Relaxed structures from a DFT study of a free-standing 0.46 nm diameter [10-10] nanowire of WC (P-6m2); 8 atoms per repeat

They can include metastable forms, forms that only their symmetry keeps from distorting, and reference structures, such as a clean host or a free molecule. Many lattices were held, and may come from another functional.

A wire (4 C and 4 W atoms), relaxed in PBEsol:
8
Lattice="5.0513 0 0 0 15.4 0 0 -7.7 13.3368" pbc="T F F"
W 2.375 3.874 4.748
C 3.551 5.301 5.053
C 3.579 2.724 5.631
W 4.851 4.203 5.997
W 2.325 3.497 7.339
C 1.053 4.975 7.704
C 1.027 2.4 8.285
W 4.902 3.826 8.59

A wire (4 C and 4 W atoms), relaxed in PBEsol:
8
Lattice="5.0513 0 0 0 15.4 0 0 -7.7 13.3368" pbc="T F F"
W 2.367 3.85 4.78
C 3.556 2.526 5.389
C 3.556 5.174 5.388
W 4.833 3.85 6.018
W 2.307 3.85 7.318
C 1.03 2.526 7.948
C 1.03 5.174 7.948
W 4.893 3.85 8.557

A wire (4 C and 4 W atoms), relaxed in r2SCAN:
8
Lattice="5.0513 0 0 0 15.4 0 0 -7.7 13.3368" pbc="T F F"
W 2.38 3.876 4.738
C 3.554 5.303 5.043
C 3.575 2.722 5.617
W 4.848 4.204 5.986
W 2.322 3.496 7.351
C 1.049 4.978 7.719
C 1.029 2.397 8.295
W 4.906 3.824 8.598
